Relaxed crystal structures

Ti2NS2 (P-3m1), relaxed in r2SCAN:
{"group": "P-3m1", "cell": {"a": 3.183, "c": 8.71}, "sites": [["N", "1a", 0, 0, 0], ["Ti", "2d", "1/3", "2/3", 0.135], ["S", "2d", "1/3", "2/3", 0.6909]]}

ScTi2TaN4 (I4/mmm), relaxed in r2SCAN:
{"group": "I4/mmm", "cell": {"a": 4.332, "c": 8.668}, "sites": [["Ta", "2a", 0, 0, 0], ["Sc", "2b", 0, 0, 0.5], ["Ti", "4d", 0, 0.5, 0.25], ["N", "4c", 0, 0.5, 0], ["N", "4e", 0, 0, 0.2497]]}

HfTi3N4 (I4/mmm), relaxed in r2SCAN:
{"group": "I4/mmm", "cell": {"a": 4.329, "c": 8.622}, "sites": [["Hf", "2a", 0, 0, 0], ["Ti", "2b", 0, 0, 0.5], ["Ti", "4d", 0, 0.5, 0.25], ["N", "4c", 0, 0.5, 0], ["N", "4e", 0, 0, 0.2532]]}

ScHfTi2N4 (R-3m), relaxed in r2SCAN:
{"group": "R-3m", "cell": {"a": 3.093, "c": 30.282}, "sites": [["Hf", "3a", 0, 0, 0], ["Sc", "3b", 0, 0, 0.5], ["Ti", "6c", 0, 0, 0.2495], ["N", "6c", 0, 0, 0.1229], ["N", "6c", 0, 0, 0.3768]]}

ScHfTi2N4 (R3m), relaxed in r2SCAN:
{"group": "R3m", "cell": {"a": 3.104, "c": 30.122}, "sites": [["Hf", "3a", 0, 0, 0], ["Sc", "3a", 0, 0, 0.7553], ["Ti", "3a", 0, 0, 0.5049], ["Ti", "3a", 0, 0, 0.2488], ["N", "3a", 0, 0, 0.3765], ["N", "3a", 0, 0, 0.1312], ["N", "3a", 0, 0, 0.877], ["N", "3a", 0, 0, 0.6237]]}

ScHfTi2N4 (P63/mmc), relaxed in r2SCAN:
{"group": "P6_3/mmc", "cell": {"a": 3.07, "c": 20.416}, "sites": [["Sc", "2a", 0, 0, 0], ["Hf", "2c", "1/3", "2/3", 0.25], ["Ti", "4f", "1/3", "2/3", 0.624], ["N", "4f", "1/3", "2/3", 0.0651], ["N", "4e", 0, 0, 0.1818]]}

ScHfTi2N4 (P63mc), relaxed in r2SCAN:
{"group": "P6_3mc", "cell": {"a": 3.077, "c": 20.346}, "sites": [["Hf", "2b", "1/3", "2/3", 0], ["Sc", "2b", "1/3", "2/3", 0.6314], ["Ti", "2a", 0, 0, 0.2558], ["Ti", "2b", "1/3", "2/3", 0.3743], ["N", "2a", 0, 0, 0.0675], ["N", "2b", "1/3", "2/3", 0.1975], ["N", "2b", "1/3", "2/3", 0.815], ["N", "2a", 0, 0, 0.4314]]}

ScHfTi2N4 (C2/m), relaxed in r2SCAN:
{"group": "C2/m", "cell": {"a": 20.128, "b": 3.107, "c": 5.379, "beta": 95.09}, "sites": [["Sc", "4i", 0.1842, 0, 0.0606], ["Hf", "4i", 0.3172, 0, 0.4378], ["Ti", "4i", 0.0566, 0, 0.6899], ["Ti", "4i", 0.4414, 0, 0.8183], ["N", "2a", 0, 0, 0], ["N", "2d", 0, 0.5, 0.5], ["N", "4i", 0.1198, 0, 0.3739], ["N", "4i", 0.2495, 0, 0.7451], ["N", "4i", 0.3802, 0, 0.128]]}
